Relaxed structures from a DFT study of the 180° domain wall on (11-20) in R3c LiNb0.364Ta0.636O3

They can include metastable forms and reference structures, such as a clean host or a free molecule. Learned potentials proposed many of the starting structures, and made any amorphous part.

The alloy with the wall at one place (Li44Nb16O132Ta28), relaxed in r2SCAN+rVV10:
220
Lattice="9.1931 2.9537 0 -9.1931 5.9075 0 4.5945 1.4771 28.1342" pbc="T T T"
O -1.535 2.264 0.311
O 3.052 4.872 0.334
O -6.131 5.213 0.303
O -1.539 7.831 0.342
O 3.154 2.039 0.638
O -1.452 4.996 0.639
Nb 1.819 0.604 1.296
Nb -2.791 3.556 1.261
Li 0.187 3.572 1.304
Ta 4.134 3.556 1.266
Li 7.097 3.591 1.307
Li -4.414 6.529 1.312
Ta -0.454 6.501 1.274
Li 2.511 6.537 1.3
O 5.449 4.991 1.938
O 0.85 7.944 1.939
O 5.437 2.288 2.212
O 0.834 5.235 2.216
O 0.864 1.934 2.26
O -3.739 4.88 2.264
O -1.431 3.397 2.839
O -6.026 6.342 2.832
O 3.16 3.76 2.932
O -1.434 6.717 2.933
O 7.757 3.511 3.186
O 3.151 6.458 3.187
Nb -0.515 2.077 3.839
Li 2.495 2.073 3.831
Li -2.091 5.035 3.828
Ta 1.823 5.006 3.843
Ta -2.784 7.965 3.846
Li 0.197 7.964 3.842
Ta -5.083 5.012 3.851
Li 4.805 5.003 3.851
O 0.874 3.494 4.498
O -3.734 6.448 4.492
O 0.875 0.78 4.74
O -3.727 3.742 4.744
O 5.485 3.397 4.843
O 0.873 6.345 4.85
O 3.171 4.881 5.409
O -1.427 7.831 5.404
O -1.428 2.268 5.486
O -6.021 5.218 5.485
O 3.176 2.024 5.731
O -1.432 4.973 5.741
Nb 1.772 0.591 6.392
Ta -2.796 3.547 6.405
Li 0.2 3.539 6.397
Nb 4.085 3.534 6.399
Li 7.046 3.54 6.389
Li -4.427 6.508 6.399
Ta -0.488 6.493 6.385
Li 2.505 6.506 6.402
O 5.476 4.981 7.054
O 0.865 7.929 7.057
O 5.471 2.262 7.314
O 0.865 5.217 7.312
O 0.88 1.927 7.377
O -3.727 4.879 7.391
O -1.422 3.398 7.955
O 3.175 3.737 8.042
O -6.021 6.357 7.954
O -1.426 6.698 8.044
O 7.763 3.497 8.295
O 3.171 6.453 8.295
Li 2.475 2.062 8.945
Ta -5.101 5.027 8.94
Li 4.77 5.011 8.942
Nb -0.519 2.056 8.965
Li -2.089 5.024 8.962
Nb 1.783 5.022 8.963
Ta -2.788 7.956 8.956
Li 0.198 7.984 8.962
O 0.874 3.506 9.61
O -3.728 6.441 9.613
O 10.071 3.747 9.855
O 5.469 6.692 9.857
O 5.471 3.391 9.957
O 0.868 6.356 9.95
O 3.177 4.88 10.518
O -1.427 7.824 10.516
O 7.766 5.21 10.595
O 3.162 8.171 10.595
O 3.167 2.022 10.854
O -1.419 4.974 10.858
Ta 4.107 3.544 11.5
Li 7.085 3.542 11.502
Ta 11.004 3.546 11.51
Li 0.18 3.551 11.522
Li -4.417 6.508 11.512
Ta -0.487 6.496 11.523
Li 2.503 6.497 11.509
Nb 6.372 6.516 11.506
O 5.467 4.983 12.165
O 0.855 7.935 12.164
O 5.461 2.276 12.429
O 0.865 5.235 12.427
O 0.87 1.925 12.495
O -3.728 4.887 12.495
O -1.421 3.397 13.066
O -6.025 6.347 13.059
O 3.163 3.748 13.156
O -1.447 6.695 13.166
O 7.754 3.498 13.411
O 3.164 6.454 13.407
Li 2.468 2.05 14.071
Li -2.112 5.003 14.063
Ta 1.823 5.009 14.074
Li 4.807 5.041 14.072
Nb 8.688 5.017 14.053
Ta -2.785 7.961 14.068
Li 0.233 7.993 14.082
Ta 4.098 7.969 14.082
O 0.859 3.511 14.72
O -3.75 6.463 14.723
O 10.059 3.76 14.978
O 5.462 6.719 14.965
O 5.46 3.4 15.073
O 0.864 6.35 15.075
O 3.153 4.893 15.635
O -1.445 7.843 15.637
O 7.731 5.241 15.693
O 3.134 8.186 15.696
O 3.147 2.04 15.961
O -1.456 4.99 15.962
Ta 4.135 3.542 16.609
Li 0.2 3.584 16.59
Li 7.115 3.574 16.599
Li -4.445 6.536 16.611
Nb -0.478 6.498 16.611
Li 2.497 6.536 16.596
Ta 6.425 6.51 16.639
Nb 10.999 3.566 16.65
O 5.435 4.999 17.265
O 0.839 7.958 17.27
O 5.344 2.268 17.598
O 9.93 4.891 17.572
O 0.741 5.217 17.602
O 5.344 7.835 17.559
O 3.066 3.716 18.237
O 7.656 6.333 18.209
O -1.536 6.672 18.237
O 3.066 9.285 18.203
O 7.569 3.598 18.545
O 2.955 6.55 18.545
Li 3.615 2.053 19.203
Li -0.977 5.022 19.203
Ta 1.974 5.02 19.163
Li 5.867 5.012 19.223
Ta 8.853 5.041 19.195
Ta -2.627 7.985 19.179
Li 1.317 7.965 19.215
Nb 4.283 7.984 19.187
O 0.667 3.601 19.843
O -3.923 6.549 19.837
O 5.272 3.348 20.116
O 0.673 6.303 20.121
O 9.853 3.708 20.18
O 5.242 6.656 20.165
O 7.545 5.197 20.738
O 2.946 8.151 20.74
O 2.957 4.831 20.831
O -1.64 7.789 20.831
O 2.96 2.128 21.082
O -1.649 5.077 21.075
Li 1.32 3.584 21.742
Li 8.185 3.559 21.743
Li -3.262 6.529 21.749
Li 3.629 6.517 21.725
Ta 2.002 9.493 21.727
Ta 4.289 3.595 21.752
Nb -0.282 6.549 21.752
Nb 6.616 6.549 21.756
O 5.25 5.088 22.404
O 0.658 8.044 22.411
O 5.24 7.799 22.648
O 5.235 2.235 22.739
O 9.843 4.843 22.654
O 0.638 5.188 22.74
O 2.934 3.71 23.295
O -1.663 6.663 23.295
O 7.547 6.33 23.385
O 2.948 9.273 23.387
O 7.549 3.613 23.634
O 2.956 6.564 23.637
Li 3.615 2.102 24.291
Li 5.918 5.034 24.302
Nb 8.913 5.041 24.31
Li -0.985 5.065 24.295
Ta 1.995 5.062 24.291
Ta -2.612 8.013 24.275
Li 1.317 7.986 24.315
Ta 4.29 8.014 24.296
O 0.662 3.596 24.949
O -3.937 6.558 24.952
O 5.256 3.356 25.206
O 0.661 6.302 25.206
O 9.856 3.715 25.305
O 5.252 6.677 25.302
O 2.972 4.821 25.922
O 7.555 5.18 25.863
O -1.624 7.784 25.917
O 2.959 8.135 25.864
O 12.164 5.074 26.2
O 7.563 8.026 26.192
Li 1.32 3.526 26.826
Li 8.159 3.536 26.82
Li -3.272 6.486 26.828
Li 3.587 6.485 26.82
Ta 6.567 6.513 26.846
Ta 4.271 3.548 26.866
Nb -0.342 6.522 26.862
Ta 1.983 9.465 26.87
O 5.269 5.072 27.49
O 0.681 8.022 27.492
O 5.371 2.233 27.793
O 9.969 4.851 27.831
O 0.765 5.179 27.785
O 5.371 7.806 27.836
